Relaxed point defects in ScAsO4 (I41/amd)

Each is one defect in a periodic cell, named by the atoms that it adds and removes. Nearby atoms may have rearranged, and its site needn't be the most stable one. Unless it was free, the lattice is the bulk crystal's, which may come from another functional.

Zr in place of one Sc atom (As12O48Sc11Zr, charge -1), loosely relaxed in r2SCAN+rVV10:
72
Lattice="-6.7005 6.7005 0 -3.3503 3.3503 -9.1703 -10.0508 -3.3503 3.0568" pbc="T T T"
As -6.668 5.033 -8.397
Sc -10.054 8.357 -8.39
O -10.089 6.284 -7.98
O -13.415 6.274 -7.279
O -6.63 6.295 -7.279
O -6.611 3.803 -7.239
Sc -6.656 1.73 -6.871
As -10.039 5.028 -6.865
O -11.327 1.758 -6.461
O -11.275 8.434 -6.497
O -8.777 8.368 -6.462
O -8.768 1.635 -6.41
O -15.506 4.877 -5.905
O -18.034 4.931 -5.699
O -11.308 5.027 -5.73
O -8.783 5.025 -5.75
As -10.074 1.699 -5.345
As -3.332 1.68 -5.346
Zr -13.452 5.087 -5.267
Sc -6.704 5.051 -5.319
O -13.18 7.206 -5.031
O -13.403 0.442 -4.937
O -13.484 2.95 -4.912
O -6.698 2.965 -4.9
O -10.194 0.434 -4.245
O -10.039 2.945 -4.2
O -3.337 2.926 -4.215
O -10.082 7.105 -4.233
Sc -16.69 5.062 -3.864
As -13.405 1.682 -3.787
As -6.675 1.673 -3.814
Sc -10.198 5.015 -3.76
O -14.721 5.539 -3.79
O -12.293 4.954 -3.405
O -8.015 5.043 -3.387
O -5.483 5.089 -3.418
O -7.969 1.62 -2.74
O -5.44 1.633 -2.67
O -12.129 1.685 -2.691
O -14.637 1.7 -2.631
Sc -10.057 1.658 -2.29
Sc -3.344 1.654 -2.316
As -6.739 4.998 -2.282
As -13.687 4.744 -2.208
O -10.009 -0.411 -1.883
O -16.758 3.784 -1.931
O -10.092 6.267 -1.886
O -10.09 3.746 -1.832
O -6.704 -0.52 -1.15
O -6.692 3.713 -1.19
O -6.701 6.247 -1.131
O -12.883 3.71 -0.883
Sc -6.693 1.51 -0.778
As -16.715 5.016 -0.777
Sc -13.384 1.75 -0.712
As -10.074 5.028 -0.737
O -8.781 1.676 -0.361
O -2.09 1.669 -0.392
O -11.298 1.53 -0.308
O -4.603 1.659 -0.317
O -11.285 -1.693 0.347
O -8.772 5.006 0.343
O -8.774 -1.74 0.367
O -11.226 5.193 0.484
Sc -13.323 4.994 0.721
As -10.025 1.641 0.777
O -13.531 0.374 1.12
O -6.696 0.409 1.196
O -13.536 2.915 1.262
O -9.973 0.407 1.93
Sc -10.037 -1.712 2.281
As -13.501 1.594 2.276

Zr in place of one Sc atom (As12O48Sc11Zr, atomic moments summing to 0.8 μB), relaxed in r2SCAN+rVV10:
72
Lattice="-6.7005 6.7005 0 -3.3503 3.3503 -9.1703 -10.0508 -3.3503 3.0568" pbc="T T T"
As -6.68 5.03 -8.401
Sc -10.059 8.361 -8.392
O -10.074 6.279 -7.988
O -6.647 3.789 -7.255
O -13.388 6.262 -7.257
O -6.664 6.29 -7.28
Sc -6.685 1.713 -6.877
As -10.037 5.025 -6.869
O -11.322 1.718 -6.462
O -11.304 8.396 -6.479
O -8.797 8.363 -6.46
O -8.784 1.665 -6.443
O -15.495 4.97 -5.834
O -18.022 4.97 -5.714
O -11.309 5.018 -5.735
O -8.793 5.029 -5.737
As -10.064 1.687 -5.344
As -3.355 1.671 -5.34
Sc -6.701 5.041 -5.33
Zr -13.42 5.052 -5.308
O -13.314 7.163 -4.993
O -13.414 0.43 -4.938
O -13.438 2.943 -4.916
O -6.703 2.95 -4.92
O -10.104 0.419 -4.239
O -10.05 2.938 -4.207
O -3.351 2.924 -4.215
O -10.079 7.103 -4.223
As -13.399 1.669 -3.792
As -6.689 1.681 -3.811
Sc -16.754 5.038 -3.836
Sc -10.119 5.018 -3.775
O -14.701 5.32 -3.647
O -12.252 5 -3.419
O -7.991 5.04 -3.395
O -5.466 5.052 -3.414
O -7.963 1.635 -2.712
O -14.644 1.721 -2.654
O -12.128 1.654 -2.694
O -5.439 1.655 -2.685
Sc -10.053 1.665 -2.292
Sc -3.347 1.658 -2.298
As -6.722 5.004 -2.282
As -13.578 4.874 -2.24
O -10.044 -0.411 -1.883
O -16.717 3.782 -1.916
O -10.083 3.756 -1.859
O -10.076 6.271 -1.88
O -6.672 -0.474 -1.158
O -6.698 3.73 -1.176
O -6.693 6.254 -1.14
O -13.05 3.713 -0.98
Sc -6.69 1.59 -0.767
As -16.728 5.024 -0.77
Sc -13.402 1.697 -0.725
As -10.064 5.022 -0.744
O -8.785 1.67 -0.358
O -2.086 1.679 -0.375
O -11.306 1.602 -0.318
O -4.602 1.659 -0.336
O -11.292 -1.695 0.355
O -8.778 -1.702 0.365
O -8.779 5.008 0.352
O -11.257 5.09 0.446
As -10.033 1.652 0.771
Sc -13.357 5.01 0.752
O -13.468 0.389 1.154
O -6.7 0.41 1.188
O -13.471 2.924 1.225
O -10.009 0.416 1.932
Sc -10.043 -1.714 2.284
As -13.461 1.633 2.287

Zr in place of one Sc atom (As32O128Sc31Zr, charge +1), relaxed in r2SCAN+rVV10:
192
Lattice="-13.401 0 0 0 -13.401 0 -6.7005 -6.7005 12.2271" pbc="T T T"
O -11.322 -8.375 0.347
O -2.08 -8.375 0.345
O -8.806 -8.375 0.37
O -4.596 -8.374 0.37
O -11.314 -1.674 0.359
O -8.795 -1.674 0.359
O -4.606 -1.674 0.36
O -2.087 -1.674 0.359
As -10.056 -11.721 0.765
As -3.346 -11.72 0.765
Zr -13.402 -8.375 0.766
Sc -6.701 -8.375 0.76
As -10.056 -5.029 0.765
As -3.347 -5.029 0.765
Sc -13.4 -1.675 0.767
Sc -6.7 -1.675 0.763
O -13.401 -12.971 1.157
O -6.702 -12.98 1.166
O -13.402 -10.455 1.182
O -6.702 -10.461 1.168
O -13.402 -6.295 1.18
O -6.702 -6.288 1.166
O -13.403 -3.779 1.16
O -6.703 -3.769 1.167
O -10.056 -12.979 1.889
O -3.344 -12.979 1.889
O -10.064 -10.457 1.886
O -3.337 -10.456 1.886
O -10.064 -6.294 1.885
O -3.337 -6.294 1.885
O -10.057 -3.772 1.89
O -3.345 -3.771 1.89
As -13.401 -11.738 2.302
As -6.702 -11.723 2.29
Sc -10.02 -8.375 2.312
Sc -3.381 -8.374 2.31
As -13.401 -5.014 2.303
As -6.702 -5.028 2.29
Sc -10.051 -1.674 2.289
Sc -3.352 -1.674 2.289
O -14.64 -8.374 2.665
O -12.163 -8.374 2.665
O -7.955 -8.375 2.697
O -5.446 -8.375 2.696
O -14.657 -1.674 2.692
O -12.145 -1.675 2.691
O -7.96 -1.674 2.692
O -5.441 -1.674 2.69
O -14.661 -11.72 3.415
O -12.141 -11.72 3.415
O -7.96 -11.72 3.415
O -5.442 -11.72 3.414
O -14.661 -5.034 3.416
O -12.141 -5.034 3.415
O -7.96 -5.032 3.415
O -5.442 -5.032 3.414
As -13.401 -15.077 3.819
As -6.7 -15.075 3.813
Sc -10.045 -11.729 3.823
Sc -3.356 -11.729 3.822
As -13.401 -8.376 3.833
As -6.7 -8.375 3.827
Sc -10.045 -5.023 3.823
Sc -3.357 -5.023 3.822
O -10.053 -13.818 4.222
O -3.35 -13.818 4.223
O -10.062 -9.629 4.218
O -3.339 -9.629 4.218
O -10.062 -7.122 4.22
O -3.341 -7.122 4.22
O -10.053 -2.934 4.221
O -3.349 -2.933 4.221
O -13.401 -13.818 4.944
O -6.701 -13.819 4.942
O -13.401 -9.638 4.938
O -6.7 -9.634 4.947
O -13.401 -7.115 4.939
O -6.7 -7.117 4.948
O -13.4 -2.935 4.942
O -6.7 -2.931 4.94
As -10.05 -15.077 5.346
As -3.35 -15.077 5.346
Sc -6.702 -11.728 5.347
Sc -6.703 -5.022 5.346
Sc -13.403 -11.736 5.359
As -10.054 -8.377 5.353
As -3.346 -8.377 5.353
Sc -13.403 -5.016 5.359
O -15.495 -11.723 5.751
O -11.311 -11.723 5.751
O -8.795 -11.722 5.751
O -4.61 -11.722 5.751
O -15.495 -5.025 5.751
O -11.311 -5.025 5.751
O -8.794 -5.025 5.751
O -4.61 -5.025 5.751
O -15.493 -15.077 6.473
O -11.309 -15.077 6.473
O -8.794 -15.077 6.475
O -4.607 -15.077 6.475
O -15.487 -8.376 6.474
O -11.314 -8.377 6.474
O -8.793 -8.377 6.473
O -4.607 -8.376 6.473
Sc -13.401 -15.076 6.877
Sc -6.7 -15.075 6.861
As -16.753 -11.724 6.877
As -10.053 -11.724 6.878
Sc -13.4 -8.375 6.893
Sc -6.7 -8.375 6.877
As -16.753 -5.023 6.877
As -10.053 -5.023 6.877
O -13.403 -17.167 7.282
O -6.702 -17.161 7.28
O -13.403 -12.983 7.282
O -6.702 -12.988 7.281
O -13.403 -10.468 7.281
O -6.702 -10.467 7.282
O -13.403 -6.28 7.28
O -6.702 -6.28 7.281
O -16.754 -17.167 8.005
O -10.05 -17.167 8.005
O -16.753 -12.983 8.003
O -10.05 -12.983 8.003
O -16.754 -10.467 8.004
O -10.05 -10.467 8.005
O -16.753 -6.282 8.003
O -10.049 -6.282 8.003
Sc -16.743 -15.074 8.396
Sc -10.063 -15.075 8.395
As -13.403 -11.725 8.409
As -6.702 -11.727 8.402
Sc -16.75 -8.374 8.407
Sc -10.054 -8.374 8.407
As -13.403 -5.024 8.409
As -6.702 -5.019 8.402
O -14.661 -15.075 8.812
O -12.143 -15.075 8.811
O -7.964 -15.075 8.815
O -5.44 -15.074 8.816
O -14.658 -8.374 8.813
O -12.144 -8.374 8.812
O -7.96 -8.374 8.807
O -5.443 -8.374 8.807
O -14.661 -18.424 9.534
O -12.144 -18.424 9.533
O -7.955 -18.414 9.536
O -5.448 -18.414 9.536
O -14.661 -11.727 9.534
O -12.144 -11.727 9.533
O -7.955 -11.736 9.537
O -5.448 -11.736 9.536
Sc -16.749 -18.431 9.933
Sc -10.054 -18.431 9.933
As -13.402 -15.076 9.935
As -6.702 -15.075 9.92
Sc -16.75 -11.719 9.934
Sc -10.054 -11.719 9.933
As -13.401 -8.374 9.941
As -6.701 -8.375 9.927
O -16.76 -16.334 10.339
O -10.045 -16.334 10.339
O -16.761 -13.814 10.34
O -10.045 -13.814 10.339
O -16.758 -9.633 10.338
O -10.045 -9.633 10.338
O -16.759 -7.114 10.339
O -10.046 -7.115 10.339
O -13.401 -16.332 11.062
O -6.701 -16.313 11.089
O -13.402 -13.82 11.063
O -6.702 -13.838 11.09
O -13.4 -9.635 11.062
O -6.7 -9.63 11.057
O -13.401 -7.115 11.063
O -6.701 -7.121 11.058
Sc -6.702 -18.457 11.443
Sc -6.703 -11.695 11.446
Sc -13.403 -18.426 11.465
As -16.742 -15.074 11.452
As -10.063 -15.074 11.452
Sc -13.403 -11.724 11.464
As -16.754 -8.374 11.462
As -10.048 -8.374 11.462
O -18.021 -18.412 11.871
O -15.499 -18.419 11.867
O -11.305 -18.419 11.867
O -8.783 -18.412 11.87
O -18.021 -11.738 11.872
O -15.499 -11.731 11.866
O -11.306 -11.73 11.867
O -8.784 -11.738 11.871

Zr in place of one Sc atom (As12O48Sc11Zr, charge +1), loosely relaxed in HSE06:
72
Lattice="-6.7005 6.7005 0 -3.3503 3.3503 -9.1703 -10.0508 -3.3503 3.0568" pbc="T T T"
As -6.698 5.034 -8.41
Sc -10.058 8.373 -8.405
O -10.059 6.282 -7.993
O -6.702 3.781 -7.288
O -6.692 6.288 -7.286
O -13.402 6.258 -7.249
Sc -6.707 1.707 -6.895
As -10.043 5.024 -6.884
O -11.313 1.685 -6.465
O -8.798 1.67 -6.471
O -11.32 8.373 -6.467
O -8.813 8.383 -6.473
O -15.48 5.022 -5.772
O -11.323 5.019 -5.768
O -17.995 5.022 -5.743
O -8.807 5.023 -5.75
Zr -13.402 5.025 -5.354
Sc -6.7 5.029 -5.351
As -10.054 1.674 -5.35
As -10.065 8.37 -5.347
O -13.406 0.432 -4.956
O -13.405 2.948 -4.927
O -6.711 2.919 -4.949
O -13.407 7.106 -4.936
O -10.042 0.415 -4.233
O -10.056 2.93 -4.229
O -3.35 2.923 -4.224
O -10.059 7.109 -4.234
As -13.401 1.664 -3.816
As -6.703 1.682 -3.816
Sc -16.789 5.027 -3.806
Sc -10.022 5.022 -3.806
O -14.637 5.028 -3.45
O -12.172 5.028 -3.453
O -7.95 5.022 -3.412
O -5.443 5.024 -3.421
O -14.657 1.671 -2.702
O -12.144 1.673 -2.705
O -7.956 1.664 -2.699
O -5.444 1.664 -2.707
Sc -10.051 1.675 -2.304
Sc -3.347 1.67 -2.293
As -13.404 5.023 -2.285
As -6.692 5.016 -2.295
O -10.046 -0.418 -1.887
O -16.747 3.777 -1.893
O -10.067 3.77 -1.891
O -10.063 6.274 -1.888
O -6.697 -0.423 -1.176
O -13.401 3.763 -1.184
O -6.691 3.763 -1.174
O -6.691 6.267 -1.169
As -10.049 -1.673 -0.766
Sc -13.407 1.661 -0.766
Sc -6.692 1.678 -0.765
As -10.056 5.022 -0.765
O -8.795 1.68 -0.35
O -4.605 1.678 -0.357
O -2.09 1.687 -0.359
O -11.309 1.672 -0.346
O -11.3 -1.676 0.361
O -8.796 -1.67 0.358
O -11.307 5.012 0.363
O -8.801 5.015 0.356
Sc -6.701 -1.677 0.776
As -10.051 1.674 0.757
O -13.402 0.419 1.173
O -6.707 0.419 1.172
O -13.404 2.931 1.176
O -10.048 0.438 1.919
Sc -10.051 -1.71 2.274
As -13.413 1.674 2.287

Zr in place of one Sc atom (As12O48Sc11Zr, atomic moments summing to 0.8 μB), loosely relaxed in HSE06:
72
Lattice="-6.7005 6.7005 0 -3.3503 3.3503 -9.1703 -10.0508 -3.3503 3.0568" pbc="T T T"
As -6.697 5.031 -8.413
Sc -10.047 8.362 -8.405
O -10.016 6.279 -8.024
O -6.708 3.768 -7.303
O -13.402 6.265 -7.251
O -6.689 6.274 -7.275
Sc -6.72 1.703 -6.905
As -10.005 5.013 -6.931
O -11.321 1.684 -6.46
O -8.807 1.7 -6.486
O -11.308 8.362 -6.475
O -8.783 8.408 -6.476
O -11.301 4.989 -5.862
O -8.788 5.018 -5.77
O -17.993 4.978 -5.71
O -15.477 4.992 -5.721
As -10.052 1.675 -5.358
As -3.34 1.694 -5.36
Sc -6.693 5.033 -5.337
Zr -13.373 5.058 -5.304
O -13.493 7.165 -5.001
O -13.4 0.434 -4.938
O -13.375 2.947 -4.922
O -6.71 2.942 -4.945
O -10.008 7.131 -4.253
O -10.036 0.416 -4.237
O -10.062 2.931 -4.236
O -3.362 2.94 -4.229
Sc -10.051 5.045 -3.862
As -13.402 1.677 -3.803
As -6.719 1.685 -3.83
Sc -16.69 5.02 -3.778
O -12.1 5.316 -3.665
O -14.545 4.997 -3.424
O -7.967 5.044 -3.408
O -5.467 4.972 -3.404
O -5.45 1.643 -2.733
O -14.671 1.656 -2.708
O -12.153 1.715 -2.68
O -7.966 1.673 -2.705
Sc -10.057 1.684 -2.304
Sc -3.352 1.666 -2.31
As -13.225 4.865 -2.256
As -6.718 4.998 -2.283
O -10.046 -0.41 -1.883
O -16.731 3.783 -1.874
O -10.091 3.779 -1.921
O -10.056 6.289 -1.883
O -6.71 -0.482 -1.189
O -6.715 3.739 -1.173
O -6.68 6.258 -1.161
O -13.738 3.715 -0.981
As -10.049 -1.66 -0.754
Sc -6.688 1.588 -0.797
As -10.071 5.02 -0.781
Sc -13.437 1.699 -0.715
O -4.594 1.679 -0.372
O -2.082 1.691 -0.35
O -11.315 1.692 -0.341
O -8.798 1.681 -0.346
O -11.318 4.977 0.35
O -8.809 5.006 0.339
O -11.32 -1.679 0.353
O -8.852 -1.591 0.424
Sc -13.449 5.002 0.735
As -10.056 1.675 0.764
O -6.659 0.408 1.126
O -13.395 0.406 1.192
O -13.391 2.916 1.259
O -10.078 0.444 1.926
Sc -10.054 -1.694 2.288
As -13.403 1.641 2.333

Zr in place of one Sc atom (As12O48Sc11Zr, charge -1), loosely relaxed in HSE06:
72
Lattice="-6.7005 6.7005 0 -3.3503 3.3503 -9.1703 -10.0508 -3.3503 3.0568" pbc="T T T"
As -6.668 5.032 -8.399
Sc -10.052 8.355 -8.388
O -10.088 6.283 -7.971
O -13.412 6.268 -7.279
O -6.631 6.291 -7.285
O -6.612 3.805 -7.245
Sc -6.656 1.73 -6.869
As -10.042 5.03 -6.861
O -11.323 1.756 -6.456
O -11.273 8.433 -6.494
O -8.778 8.372 -6.458
O -8.773 1.638 -6.405
O -15.507 4.867 -5.919
O -8.783 5.025 -5.757
O -18.028 4.934 -5.707
O -11.307 5.027 -5.729
As -10.074 1.699 -5.343
Zr -13.461 5.091 -5.26
Sc -6.705 5.051 -5.322
As -10.034 8.378 -5.349
O -13.189 7.209 -5.029
O -13.404 0.446 -4.932
O -13.482 2.951 -4.908
O -6.7 2.964 -4.893
O -10.189 0.436 -4.247
O -10.039 2.943 -4.202
O -3.335 2.919 -4.221
O -10.079 7.109 -4.235
Sc -16.686 5.063 -3.867
As -13.403 1.687 -3.79
As -6.676 1.671 -3.815
Sc -10.197 5.014 -3.763
O -14.723 5.526 -3.804
O -12.299 4.954 -3.409
O -8.01 5.043 -3.38
O -5.489 5.088 -3.417
O -7.964 1.618 -2.74
O -5.445 1.634 -2.674
O -12.132 1.686 -2.696
O -14.632 1.698 -2.637
Sc -10.057 1.658 -2.29
Sc -3.346 1.655 -2.314
As -6.737 5 -2.28
As -13.676 4.756 -2.202
O -10.009 -0.414 -1.878
O -16.76 3.786 -1.926
O -10.094 6.261 -1.883
O -10.094 3.751 -1.83
O -6.693 3.718 -1.195
O -6.701 -0.519 -1.145
O -6.7 6.245 -1.132
O -12.897 3.714 -0.883
Sc -6.693 1.513 -0.774
As -16.715 5.016 -0.778
Sc -13.382 1.752 -0.713
As -10.071 5.027 -0.736
O -8.786 1.678 -0.355
O -2.092 1.668 -0.389
O -11.295 1.538 -0.302
O -4.601 1.658 -0.311
O -11.281 -1.693 0.344
O -8.771 5.005 0.337
O -8.778 -1.741 0.36
O -11.219 5.181 0.484
Sc -13.319 4.993 0.72
As -10.025 1.639 0.782
O -13.532 0.375 1.118
O -6.698 0.415 1.201
O -13.536 2.912 1.263
O -9.971 0.407 1.928
Sc -10.034 -1.71 2.284
As -13.499 1.592 2.27
